Relaxed surfaces of Ni4GeAs (Pnma)

Miller indices refer to the conventional cell with roughly a = 6.5 Å, b = 3.0 Å, c = 15.2 Å. A slab's termination, or an adsorbate's site, needn't be the most stable one. Unless it was free, the lattice is the bulk crystal's, which may come from another functional.

A (111) slab (16 As, 16 Ge and 64 Ni atoms), relaxed in r2SCAN:
96
Lattice="6.9757 0 0 1.3329 15.2241 0 0 0 24.4793" pbc="T T F"
Ni 6.637 5.423 7.405
As 3.423 1.885 7.517
Ni 3.979 11.256 7.508
Ni 3.78 15.073 7.596
Ge 4.319 5.501 7.654
As 0.884 7.424 7.698
Ni 4.921 0.197 7.79
Ge 5.121 13.248 7.755
Ni 2.204 9.276 7.86
As 1.556 15.108 7.924
Ni 5.042 3.349 7.976
As 4.443 9.122 8.088
Ni 6.697 9.43 8.1
Ni 2.568 3.998 8.201
Ge 1.126 11.235 8.456
Ni 2.689 13.002 8.462
Ge 7.236 3.574 8.591
Ni 5.618 7.203 8.642
Ni 1.567 1.706 8.908
Ni 3.04 7.09 8.902
Ni 7.167 13.384 8.901
Ni 5.664 11.396 9.312
Ni 0.987 5.731 9.435
Ni 6.063 1.604 9.476
Ni 3.144 10.601 9.74
Ni 5.503 4.919 9.901
Ni 5 14.789 9.914
Ni 3.828 2.801 10.105
Ni 1.059 8.632 10.105
Ni 2.418 14.724 10.199
Ge 3.027 5.035 10.312
Ni 5.387 9.005 10.322
Ge 3.875 12.716 10.473
As 7.156 14.831 10.724
As 6.586 6.951 10.793
Ni 1.49 12.283 10.762
Ni 1.193 3.468 10.927
As 3.185 8.652 10.948
As 2.369 1.271 11.018
Ni 4.328 6.724 11.301
Ge 6.779 10.637 11.272
Ge 5.751 3.079 11.434
Ni 6.029 12.882 11.399
Ni 0.136 1.231 11.836
Ni 1.705 6.617 11.842
Ni 4.405 10.81 12.008
Ni 4.428 1.027 12.093
Ni 1.849 10.08 12.182
Ni 6.46 5.144 12.298
Ni 3.881 14.197 12.387
Ni 3.903 4.414 12.471
Ni 6.604 8.607 12.637
Ni 8.172 13.993 12.643
Ge 2.558 12.146 13.046
Ni 2.279 2.343 13.081
Ge 1.53 4.587 13.207
Ni 3.981 8.5 13.179
As 5.123 6.573 13.532
As 5.939 13.953 13.462
Ni 7.115 11.756 13.553
Ni 6.819 2.941 13.718
As 1.723 8.274 13.687
As 1.153 0.394 13.755
Ge 4.433 2.508 14.006
Ni 2.922 6.219 14.157
Ge 5.281 10.189 14.167
Ni 5.89 0.5 14.281
Ni 7.25 6.592 14.374
Ni 4.48 12.423 14.374
Ni 3.308 0.435 14.566
Ni 2.805 10.305 14.578
Ni 5.165 4.623 14.74
Ni 7.321 9.494 15.044
Ni 2.246 13.62 15.004
Ni 2.645 3.828 15.168
Ni 1.142 1.84 15.578
Ni 5.269 8.134 15.577
Ni 6.742 13.518 15.571
Ni 2.691 8.022 15.837
Ge 1.072 11.65 15.888
Ni 5.619 2.222 16.017
Ge 7.183 3.99 16.024
Ni 5.74 11.227 16.279
Ni 1.612 5.794 16.38
As 3.865 6.102 16.392
Ni 3.267 11.875 16.503
As 6.753 0.117 16.555
Ni 6.104 5.948 16.62
Ge 3.188 1.976 16.725
Ni 3.388 15.027 16.689
As 7.425 7.8 16.781
Ge 3.99 9.723 16.825
Ni 4.528 0.151 16.883
Ni 4.33 3.968 16.972
As 4.885 13.339 16.962
Ni 1.672 9.801 17.074

A (012) slab (16 As, 16 Ge and 64 Ni atoms), relaxed in r2SCAN with the first 38 atoms held:
96
Lattice="6.2739 0 0 0 16.1692 0 0 0 26.2218" pbc="T T F"
Ni 0.21 2.607 10.76
Ni 3.347 3.752 11.226
As 1.597 8.029 11.322
Ge 1.72 12.103 11.334
Ni 6.026 0.098 11.384
Ni 5.551 8.102 11.351
Ni 4.01 12.446 11.474
Ni 2.264 1.423 11.924
Ni 0.723 5.767 12.047
Ni 0.248 13.771 12.014
Ge 4.554 1.766 12.063
As 4.677 5.84 12.076
Ni 2.927 10.117 12.172
Ni 6.064 11.262 12.638
Ge 1.417 3.443 12.746
As 1.54 15.539 12.734
Ni 3.385 7.608 12.796
Ni 3.86 15.611 12.763
Ni 5.401 3.786 12.886
Ni 0.873 8.933 13.336
Ni 2.889 5.111 13.426
Ge 4.857 9.276 13.475
Ni 2.414 13.277 13.459
As 4.734 13.349 13.488
Ni 0.21 1.457 13.584
Ni 3.347 2.602 14.05
As 1.597 6.879 14.146
Ni 5.551 6.952 14.175
Ge 1.72 10.953 14.158
Ni 6.026 15.118 14.208
Ni 4.01 11.296 14.298
Ni 2.264 0.273 14.748
Ni 0.248 12.621 14.838
Ge 4.554 0.616 14.887
Ni 0.723 4.617 14.871
As 4.677 4.69 14.9
Ni 2.927 8.967 14.996
Ni 6.064 10.112 15.462
As 1.159 8.627 7.547
Ni 6.005 13.113 7.509
As 4.882 15.161 7.603
Ge 4.803 11.164 7.842
Ni 3.232 9.435 7.875
Ni 2.539 6.984 8.201
Ni 0.877 10.823 8.175
Ge 1.805 12.996 8.439
Ni 2.682 15.242 8.36
Ni 3.437 4.752 8.726
Ni 5.52 8.982 8.736
Ni 5.722 0.85 8.758
As 4.634 6.83 8.906
Ni 4.041 13.294 8.868
Ge 4.634 2.815 9.191
Ni 0.311 14.729 9.277
Ni 2.345 2.553 9.363
Ni 0.583 6.899 9.495
Ni 2.972 11.131 9.521
As 1.48 0.532 9.734
Ge 1.365 4.627 9.709
Ni 6.08 12.306 9.928
Ni 3.793 0.537 10.11
Ni 5.412 4.882 10.14
Ni 3.417 8.618 10.079
Ni 0.916 10.035 10.507
Ni 2.894 6.229 10.636
Ge 4.89 10.353 10.687
As 4.713 14.546 10.652
Ni 2.405 14.397 10.764
Ni 3.886 14.51 15.473
Ge 1.433 2.368 15.56
Ni 3.345 6.455 15.57
As 1.573 14.337 15.567
Ni 5.38 2.659 15.733
Ni 0.819 7.745 16.115
Ni 2.48 12.157 16.116
Ni 0.212 0.338 16.258
Ni 2.959 4.093 16.33
Ge 4.875 8.08 16.454
As 4.809 12.117 16.471
Ni 3.345 1.652 16.843
Ni 5.561 5.73 16.803
Ni 3.903 10.122 16.905
Ni 5.989 14.085 16.946
Ge 1.623 9.808 17.054
As 1.626 5.823 17.288
Ni 2.298 15.581 17.345
Ni 0.73 3.665 17.48
Ni 2.809 7.854 17.469
Ni 0.557 11.789 17.462
Ni 3.633 13.578 17.847
Ge 4.521 15.79 17.814
As 4.681 3.726 17.877
Ni 5.513 1.67 18.115
Ge 1.486 1.49 18.286
As 1.458 13.624 18.581
Ni 0.343 15.645 18.741
